Relaxed surfaces of Ni3SMoCrO12 (P-1)

Miller indices refer to the conventional cell with roughly a = 4.9 Å, b = 11.0 Å, c = 7.9 Å, alpha = 89.5°, beta = 103.7°, gamma = 83.9°. A slab's termination, or an adsorbate's site, needn't be the most stable one. Unless it was free, the lattice is the bulk crystal's, which may come from another functional.

A (-111) slab with CO added as an adsorbate (1 C, 4 Cr, 4 Mo, 12 Ni, 49 O and 4 S atoms, net moment 2 μB), relaxed in r2SCAN+D4 with the first 42 atoms held:
74
Lattice="8.2236 0 0 2.5549 12.2452 0 0 0 23.0157" pbc="T T F"
O 5.023 10.11 5.902
O 7.108 8.285 5.975
O 3.291 4.254 6.126
O 1.313 5.933 6.225
O 8.034 0.172 6.508
O 6.191 1.848 6.504
Mo 6.059 9.231 6.909
Cr 2.316 5.057 7.059
S 7.114 1.013 7.215
O 7.125 10.43 7.901
O 1.361 3.926 7.99
O 3.263 6.158 8.033
O 5.038 8.037 7.951
O 6.282 0.093 8.165
O 7.945 1.934 8.162
O 9.288 8.283 8.241
Ni 4.246 0.101 8.329
O 7.236 5.921 8.301
Ni 5.206 6.066 8.336
Ni 3.096 8.141 8.312
Ni 9.098 10.323 8.273
O 2.213 0.086 8.396
Ni 1.752 2.043 8.395
Ni 7.62 3.908 8.373
O 2.893 10.167 8.351
O 3.885 2.148 8.494
O 5.515 3.986 8.481
Mo 8.271 7.122 9.214
Cr 3.815 11.233 9.296
S 4.703 3.071 9.365
O 3.78 3.896 10.143
O 5.632 2.273 10.162
O 9.319 6.214 10.241
O 4.772 10.343 10.244
O 2.824 12.07 10.249
O 5.109 6.286 10.266
O 3.16 8.014 10.272
O 7.24 8.04 10.263
O 8.917 10.316 10.253
O 6.837 12.143 10.275
O 1.598 2.215 10.372
O 7.969 3.838 10.354
S 0.674 3.041 11.149
Cr 4.117 7.125 11.218
Mo 7.877 11.224 11.297
O 8.112 2.123 12.041
O 1.489 3.978 12.016
Ni 3.605 4.079 12.105
O 3.16 6.034 12.122
Ni 0.163 0.039 12.164
O 6.373 0.157 12.199
Ni 9.35 6.017 12.183
Ni 7.053 8.049 12.237
O 5.037 8.194 12.161
Ni 4.832 10.208 12.2
Ni 5.961 2.192 12.311
O 7.302 6.036 12.315
O 6.856 10.075 12.286
O 5.647 4.199 12.373
O 3.929 2.2 12.52
O 4.654 12.183 12.476
O 9.022 7.93 12.628
O 2.887 10.31 12.555
S 6.474 5.15 13.287
Cr 2.989 1.073 13.451
Mo 10.085 9.138 13.61
O 7.412 4.353 14.031
O 5.559 6.004 13.985
C 6.315 1.977 14.219
O 4.015 0.248 14.319
O 1.972 1.859 14.359
O 9.041 10.109 14.526
O 2.892 8.271 14.633
O 6.56 1.733 15.286

A (-111) slab with CO added as an adsorbate (1 C, 4 Cr, 4 Mo, 12 Ni, 49 O and 4 S atoms, net moment 0.5 μB), relaxed in r2SCAN+D4 with the first 42 atoms held:
74
Lattice="8.2236 0 0 2.5549 12.2452 0 0 0 23.0157" pbc="T T F"
O 5.023 10.11 5.902
O 7.108 8.285 5.975
O 3.291 4.254 6.126
O 1.313 5.933 6.225
O 8.034 0.172 6.508
O 6.191 1.848 6.504
Mo 6.059 9.231 6.909
Cr 2.316 5.057 7.059
S 7.114 1.013 7.215
O 7.125 10.43 7.901
O 1.361 3.926 7.99
O 3.263 6.158 8.033
O 5.038 8.037 7.951
O 6.282 0.093 8.165
O 7.945 1.934 8.162
O 9.288 8.283 8.241
Ni 4.246 0.101 8.329
O 7.236 5.921 8.301
Ni 5.206 6.066 8.336
Ni 3.096 8.141 8.312
Ni 9.098 10.323 8.273
O 2.213 0.086 8.396
Ni 1.752 2.043 8.395
Ni 7.62 3.908 8.373
O 2.893 10.167 8.351
O 3.885 2.148 8.494
O 5.515 3.986 8.481
Mo 8.271 7.122 9.214
Cr 3.815 11.233 9.296
S 4.703 3.071 9.365
O 3.78 3.896 10.143
O 5.632 2.273 10.162
O 9.319 6.214 10.241
O 4.772 10.343 10.244
O 2.824 12.07 10.249
O 5.109 6.286 10.266
O 3.16 8.014 10.272
O 7.24 8.04 10.263
O 8.917 10.316 10.253
O 6.837 12.143 10.275
O 1.598 2.215 10.372
O 7.969 3.838 10.354
S 0.668 3.027 11.142
Cr 4.117 7.134 11.25
Mo 7.833 11.2 11.327
O 8.049 2.142 12.031
O 6.304 0.21 12.119
Ni 5.99 2.216 12.118
O 1.513 3.885 12.051
Ni 3.705 3.966 12.118
O 3.299 5.86 12.108
Ni 8.236 0.079 12.202
Ni 1.369 5.895 12.182
Ni 6.757 7.732 12.159
O 4.963 8.365 12.188
Ni 4.69 10.333 12.188
O 7.6 5.879 12.306
O 1.865 0.045 12.392
O 5.763 4.195 12.452
O 8.038 9.302 12.481
O 4.078 2.061 12.601
O 2.689 10.236 12.587
O 6.498 11.173 12.749
Cr 3.278 0.613 13.223
S 6.645 5.146 13.292
O 1.694 7.443 13.353
Mo 9.641 9.174 13.371
O 5.803 6.234 13.77
O 7.404 4.374 14.224
O 7.96 0.435 14.396
O 3.043 0.626 14.773
O 9.458 9.707 14.965
C 0.139 0.018 15.415
O 3.072 11.874 16.428

A (-111) slab (4 Cr, 4 Mo, 12 Ni, 48 O and 4 S atoms), relaxed in r2SCAN+D4 with the first 42 atoms held:
72
Lattice="8.2236 0 0 2.5549 12.2452 0 0 0 23.0157" pbc="T T F"
O 5.023 10.11 5.902
O 7.108 8.285 5.975
O 3.291 4.254 6.126
O 1.313 5.933 6.225
O 8.034 0.172 6.508
O 6.191 1.848 6.504
Mo 6.059 9.231 6.909
Cr 2.316 5.057 7.059
S 7.114 1.013 7.215
O 7.125 10.43 7.901
O 1.361 3.926 7.99
O 3.263 6.158 8.033
O 5.038 8.037 7.951
O 6.282 0.093 8.165
O 7.945 1.934 8.162
O 9.288 8.283 8.241
Ni 4.246 0.101 8.329
O 7.236 5.921 8.301
Ni 5.206 6.066 8.336
Ni 3.096 8.141 8.312
Ni 9.098 10.323 8.273
O 2.213 0.086 8.396
Ni 1.752 2.043 8.395
Ni 7.62 3.908 8.373
O 2.893 10.167 8.351
O 3.885 2.148 8.494
O 5.515 3.986 8.481
Mo 8.271 7.122 9.214
Cr 3.815 11.233 9.296
S 4.703 3.071 9.365
O 3.78 3.896 10.143
O 5.632 2.273 10.162
O 9.319 6.214 10.241
O 4.772 10.343 10.244
O 2.824 12.07 10.249
O 5.109 6.286 10.266
O 3.16 8.014 10.272
O 7.24 8.04 10.263
O 8.917 10.316 10.253
O 6.837 12.143 10.275
O 1.598 2.215 10.372
O 7.969 3.838 10.354
S 0.674 3.04 11.151
Cr 4.118 7.123 11.22
Mo 7.886 11.235 11.302
O 8.085 2.126 12.035
O 1.492 3.963 12.022
Ni 5.98 2.204 12.142
Ni 3.624 4.068 12.123
O 3.163 6.026 12.119
Ni 0.171 0.046 12.18
O 6.365 0.191 12.215
Ni 9.353 6.011 12.187
Ni 7.058 8.033 12.244
O 5.039 8.191 12.164
Ni 4.834 10.215 12.203
O 7.317 6.019 12.349
O 6.868 10.075 12.275
O 5.654 4.178 12.357
O 4.015 2.185 12.528
O 4.669 12.197 12.483
O 9.029 7.927 12.617
O 2.892 10.32 12.562
S 6.484 5.102 13.302
Cr 3.06 1.053 13.458
Mo 10.097 9.127 13.606
O 7.407 4.27 14.016
O 5.564 5.946 14.004
O 4.064 0.179 14.292
O 2.083 1.856 14.391
O 9.052 10.073 14.544
O 2.915 8.248 14.608

A (-111) slab (4 Cr, 4 Mo, 12 Ni, 48 O and 4 S atoms), relaxed in HSE06+D4 with the first 42 atoms held:
72
Lattice="8.2236 0 0 2.5549 12.2452 0 0 0 23.0157" pbc="T T F"
O 5.023 10.11 5.902
O 7.108 8.285 5.975
O 3.291 4.254 6.126
O 1.313 5.933 6.225
O 8.034 0.172 6.508
O 6.191 1.848 6.504
Mo 6.059 9.231 6.909
Cr 2.316 5.057 7.059
S 7.114 1.013 7.215
O 7.125 10.43 7.901
O 1.361 3.926 7.99
O 3.263 6.158 8.033
O 5.038 8.037 7.951
O 6.282 0.093 8.165
O 7.945 1.934 8.162
O 9.288 8.283 8.241
Ni 4.246 0.101 8.329
O 7.236 5.921 8.301
Ni 5.206 6.066 8.336
Ni 3.096 8.141 8.312
Ni 9.098 10.323 8.273
O 2.213 0.086 8.396
Ni 1.752 2.043 8.395
Ni 7.62 3.908 8.373
O 2.893 10.167 8.351
O 3.885 2.148 8.494
O 5.515 3.986 8.481
Mo 8.271 7.122 9.214
Cr 3.815 11.233 9.296
S 4.703 3.071 9.365
O 3.78 3.896 10.143
O 5.632 2.273 10.162
O 9.319 6.214 10.241
O 4.772 10.343 10.244
O 2.824 12.07 10.249
O 5.109 6.286 10.266
O 3.16 8.014 10.272
O 7.24 8.04 10.263
O 8.917 10.316 10.253
O 6.837 12.143 10.275
O 1.598 2.215 10.372
O 7.969 3.838 10.354
S 0.675 3.041 11.143
Cr 4.12 7.126 11.19
Mo 7.883 11.231 11.277
O 8.088 2.131 12.021
O 1.488 3.958 12.009
Ni 5.983 2.205 12.145
Ni 3.635 4.062 12.12
O 3.187 6.047 12.09
O 5.024 8.166 12.14
Ni 0.17 0.045 12.218
O 6.346 0.168 12.198
Ni 9.348 6.006 12.207
Ni 4.831 10.224 12.245
Ni 7.067 8.027 12.266
O 6.882 10.09 12.26
O 5.667 4.182 12.367
O 7.314 6.01 12.402
O 4.674 12.212 12.537
O 4.015 2.174 12.553
O 2.884 10.312 12.608
O 9.043 7.928 12.654
S 6.479 5.084 13.325
Cr 3.059 1.071 13.491
Mo 10.102 9.117 13.641
O 7.388 4.244 14.036
O 5.554 5.905 14.036
O 4.035 0.223 14.35
O 2.096 1.884 14.396
O 2.916 8.247 14.63
O 9.067 10.041 14.585

A (-111) slab with CO added as an adsorbate (1 C, 4 Cr, 4 Mo, 12 Ni, 49 O and 4 S atoms, net moment 2 μB), relaxed in HSE06+D4 with the first 42 atoms held:
74
Lattice="8.2236 0 0 2.5549 12.2452 0 0 0 23.0157" pbc="T T F"
O 5.023 10.11 5.902
O 7.108 8.285 5.975
O 3.291 4.254 6.126
O 1.313 5.933 6.225
O 8.034 0.172 6.508
O 6.191 1.848 6.504
Mo 6.059 9.231 6.909
Cr 2.316 5.057 7.059
S 7.114 1.013 7.215
O 7.125 10.43 7.901
O 1.361 3.926 7.99
O 3.263 6.158 8.033
O 5.038 8.037 7.951
O 6.282 0.093 8.165
O 7.945 1.934 8.162
O 9.288 8.283 8.241
Ni 4.246 0.101 8.329
O 7.236 5.921 8.301
Ni 5.206 6.066 8.336
Ni 3.096 8.141 8.312
Ni 9.098 10.323 8.273
O 2.213 0.086 8.396
Ni 1.752 2.043 8.395
Ni 7.62 3.908 8.373
O 2.893 10.167 8.351
O 3.885 2.148 8.494
O 5.515 3.986 8.481
Mo 8.271 7.122 9.214
Cr 3.815 11.233 9.296
S 4.703 3.071 9.365
O 3.78 3.896 10.143
O 5.632 2.273 10.162
O 9.319 6.214 10.241
O 4.772 10.343 10.244
O 2.824 12.07 10.249
O 5.109 6.286 10.266
O 3.16 8.014 10.272
O 7.24 8.04 10.263
O 8.917 10.316 10.253
O 6.837 12.143 10.275
O 1.598 2.215 10.372
O 7.969 3.838 10.354
S 0.674 3.04 11.141
Cr 4.119 7.126 11.188
Mo 7.876 11.223 11.273
O 8.105 2.128 12.026
O 1.485 3.968 12.005
Ni 3.619 4.073 12.105
O 3.182 6.054 12.093
O 5.021 8.171 12.136
Ni 0.166 0.038 12.2
O 6.354 0.132 12.192
Ni 9.345 6.013 12.203
Ni 4.827 10.216 12.24
Ni 5.974 2.194 12.295
Ni 7.063 8.043 12.261
O 6.871 10.09 12.268
O 5.657 4.207 12.413
O 7.303 6.031 12.352
O 4.666 12.204 12.529
O 3.957 2.185 12.551
O 2.881 10.307 12.608
O 9.038 7.935 12.665
S 6.479 5.149 13.315
Cr 3.003 1.09 13.484
Mo 10.092 9.13 13.647
O 5.575 6 14.019
O 7.413 4.355 14.057
C 6.368 1.952 14.322
O 3.988 0.282 14.379
O 2.003 1.897 14.359
O 2.901 8.262 14.644
O 9.062 10.072 14.581
O 6.619 1.724 15.384
